Relaxed structures: I4/mcm Ta2B(001) on F-43m BeTe(100)

1 cell of Ta2B(001) on 2 of BeTe(100), with [100] along [001]; the film is strained by −2.1% and −2.1% in the plane and +1.8% along its normal. The learned potential PET-MAD placed the film on the substrate, for up to three pairs of terminations. DFT then relaxed up to 6 Å on each side of the interface, with the rest of the substrate held and the rest of the film rigid, and the same atoms of each slab alone.

The interface (10 B, 14 Be, 20 Ta and 14 Te atoms), relaxed in r2SCAN+rVV10:
58
Lattice="3.9915 3.9915 0 -3.9915 3.9915 0 0 0 43.2" pbc="T T F"
Te -1.991 3.789 6.501
Te 1.998 4.192 6.503
Be -1.915 5.987 6.746
Be 0.003 0.01 7.966
Be 0.004 3.984 7.968
Te 0.015 1.995 9.424
Te -0.015 5.99 9.415
Be -1.996 1.996 10.822
Be 1.996 1.996 10.822
Te -1.996 3.992 12.233
Te 1.996 3.992 12.233
Be 0 0 13.644
Be 0 3.991 13.644
Te 0 1.996 15.055
Te 0 5.987 15.055
Be -1.996 1.996 16.466
Be 1.996 1.996 16.466
Te -1.996 3.992 17.878
Te 1.996 3.992 17.878
Be -0.002 0.01 19.288
Be -0.004 4.004 19.261
Te -0.035 2.033 20.676
Te 0.014 5.98 20.683
Be 1.981 2.017 22.008
Be 1.99 5.989 22.144
Te 2.131 3.929 23.492
Te -2.202 4.082 23.477
Be -0.05 4.279 24.399
B 0.572 5.732 25.565
Ta 0.026 7.811 26.039
Ta -1.342 2.442 26.275
Ta 1.3 3.724 26.321
Ta -1.439 5.111 26.293
B 0.575 5.772 27.346
B 0.585 1.775 27.578
Ta -2.773 3.725 28.696
Ta -0.092 3.809 28.741
Ta 2.537 5.109 28.716
Ta -1.365 6.426 28.739
B 0.587 1.77 29.814
B 0.594 5.765 30.059
Ta -1.405 2.435 31.19
Ta 1.254 3.767 31.19
Ta -1.404 5.101 31.19
Ta -0.072 7.76 31.19
B 0.591 5.762 32.328
B 0.591 1.771 32.473
Ta -2.758 3.743 33.669
Ta -0.052 3.792 33.669
Ta 2.563 5.12 33.669
Ta -1.38 6.406 33.669
B 0.592 1.771 34.815
B 0.593 5.763 34.995
Ta -1.365 2.416 36.126
Ta 1.238 3.73 36.126
Ta -1.443 5.119 36.125
Ta -0.052 7.799 36.129
B 0.59 5.762 36.768

The strained slab of I4/mcm Ta2B(001) alone (10 B and 20 Ta atoms), relaxed in r2SCAN+rVV10:
30
Lattice="3.9915 3.9915 0 -3.9915 3.9915 0 0 0 25.6" pbc="T T F"
B 0.566 5.789 7.182
Ta -1.379 2.44 7.875
Ta 1.209 3.741 7.875
Ta -1.481 5.145 7.875
Ta -0.078 7.835 7.875
B 0.566 5.788 8.97
B 0.566 1.797 9.263
Ta -2.761 3.738 10.343
Ta -0.099 3.848 10.343
Ta 2.507 5.124 10.343
Ta -1.375 6.453 10.343
B 0.566 1.797 11.39
B 0.566 5.788 11.688
Ta -1.43 2.46 12.801
Ta 1.228 3.792 12.801
Ta -1.429 5.126 12.801
Ta -0.097 7.785 12.801
B 0.566 5.787 13.939
B 0.566 1.796 14.084
Ta -2.784 3.768 15.281
Ta -0.078 3.817 15.28
Ta 2.538 5.145 15.28
Ta -1.406 6.431 15.281
B 0.567 1.796 16.426
B 0.568 5.788 16.606
Ta -1.391 2.441 17.737
Ta 1.212 3.755 17.737
Ta -1.468 5.143 17.736
Ta -0.077 7.824 17.74
B 0.565 5.787 18.379

The interface (10 B, 14 Be, 20 Ta and 14 Te atoms), relaxed in r2SCAN+rVV10:
58
Lattice="3.9915 3.9915 0 -3.9915 3.9915 0 0 0 43.2" pbc="T T F"
Te -1.991 3.789 6.505
Te 1.998 4.192 6.508
Be -1.915 5.987 6.75
Be 0.003 0.01 7.97
Be 0.004 3.984 7.972
Te 0.015 1.995 9.428
Te -0.015 5.99 9.419
Be -1.996 1.996 10.825
Be 1.996 1.996 10.825
Te -1.996 3.992 12.237
Te 1.996 3.992 12.237
Be 0 0 13.648
Be 0 3.991 13.648
Te 0 1.996 15.059
Te 0 5.987 15.059
Be -1.996 1.996 16.47
Be 1.996 1.996 16.47
Te -1.996 3.992 17.882
Te 1.996 3.992 17.882
Be 0 0.006 19.293
Be 0 3.969 19.264
Te 0.001 5.954 20.649
Te 0.001 2.009 20.718
Be -1.945 5.999 22.086
Be 1.947 5.998 22.086
Te -2.182 4 23.511
Te 2.188 4 23.512
Be 0.003 3.766 24.341
Ta 0.006 0.489 26.091
Ta -1.355 3.169 26.265
Ta 1.361 3.163 26.264
Ta 0.002 5.797 26.335
B -2.014 5.131 27.38
B 2.02 5.131 27.37
Ta 0.002 1.768 28.681
Ta -2.649 3.128 28.699
Ta 2.656 3.13 28.698
Ta 0.004 4.457 28.699
B -1.996 5.128 29.924
B 2.002 5.128 29.931
Ta 0.003 5.805 31.148
Ta 0.004 0.465 31.162
Ta -1.316 3.135 31.16
Ta 1.323 3.134 31.16
B -1.993 5.127 32.346
B 1.999 5.127 32.345
Ta 0.002 1.782 33.623
Ta -2.639 3.131 33.623
Ta 2.645 3.131 33.624
Ta 0.004 4.482 33.623
B -1.991 5.127 34.901
B 2 5.126 34.903
Ta 0.004 0.492 36.1
Ta -1.346 3.131 36.099
Ta 1.357 3.132 36.103
Ta 0.004 5.771 36.101
B -1.992 5.124 36.768
B 2.001 5.128 36.771

The strained slab of I4/mcm Ta2B(001) alone (10 B and 20 Ta atoms), relaxed in r2SCAN+rVV10:
30
Lattice="3.9915 3.9915 0 -3.9915 3.9915 0 0 0 24" pbc="T T F"
Ta 0.006 0.452 6.745
Ta -1.314 3.125 6.745
Ta 1.325 3.123 6.745
Ta 0.005 5.795 6.745
B -1.99 5.119 7.894
B 2.001 5.119 7.89
Ta 0.005 1.78 9.186
Ta -2.642 3.123 9.186
Ta 2.653 3.124 9.186
Ta 0.006 4.467 9.186
B -1.99 5.119 10.395
B 2.001 5.119 10.398
Ta 0.006 0.45 11.643
Ta -1.312 3.124 11.643
Ta 1.323 3.123 11.643
Ta 0.005 5.797 11.643
B -1.99 5.119 12.834
B 2.001 5.119 12.833
Ta 0.005 1.774 14.112
Ta -2.637 3.123 14.111
Ta 2.647 3.123 14.112
Ta 0.007 4.474 14.111
B -1.989 5.119 15.389
B 2.002 5.118 15.392
Ta 0.006 0.484 16.588
Ta -1.344 3.123 16.587
Ta 1.359 3.124 16.592
Ta 0.006 5.763 16.589
B -1.99 5.117 17.257
B 2.003 5.12 17.259

The interface (10 B, 14 Be, 20 Ta and 14 Te atoms), relaxed in r2SCAN+rVV10:
58
Lattice="3.9915 3.9915 0 -3.9915 3.9915 0 0 0 44.8" pbc="T T F"
Te -1.99 3.984 6.627
Be -3.439 3.992 8.386
Be -0.546 3.994 8.392
Te 0 1.996 9.638
Te 0.002 5.991 9.64
Be 1.996 2.022 11.062
Be 1.996 5.963 11.063
Te -1.996 3.992 12.465
Te 1.996 3.992 12.465
Be 0 0 13.877
Be 0 3.991 13.877
Te 0 1.996 15.288
Te 0 5.987 15.288
Be -1.996 1.996 16.699
Be 1.996 1.996 16.699
Te -1.996 3.992 18.11
Te 1.996 3.992 18.11
Be 0 0 19.521
Be 0 3.991 19.521
Te -0.003 1.995 20.882
Te -0.003 5.987 20.969
Be -1.926 1.963 22.325
Be 1.917 2.028 22.326
Te -1.997 3.991 23.716
Te 1.993 3.99 23.753
Be -0.141 4.58 25.3
Be 0.168 7.387 25.323
Te -0.015 1.991 25.736
B -0.014 5.973 26.794
Ta -1.966 2.638 27.686
Ta 0.633 3.93 27.71
Ta 3.328 4.027 27.709
Ta -2.054 5.316 27.683
B -0.015 5.974 28.7
B -0.015 1.982 29.147
Ta 2.048 2.641 30.156
Ta -3.344 3.908 30.156
Ta -0.678 4.047 30.156
Ta 1.912 5.314 30.157
B -0.015 1.982 31.168
B -0.015 5.973 31.502
Ta -2.012 2.645 32.621
Ta 0.647 3.977 32.621
Ta 3.313 3.978 32.621
Ta -2.01 5.311 32.621
B -0.016 5.972 33.759
B -0.015 1.981 33.904
Ta 2.005 2.624 35.101
Ta -3.365 3.953 35.101
Ta -0.659 4.002 35.1
Ta 1.957 5.33 35.1
B -0.015 1.981 36.246
B -0.014 5.973 36.426
Ta -1.972 2.626 37.557
Ta 0.631 3.94 37.557
Ta 3.333 4.018 37.56
Ta -2.049 5.329 37.556
B -0.016 5.972 38.199
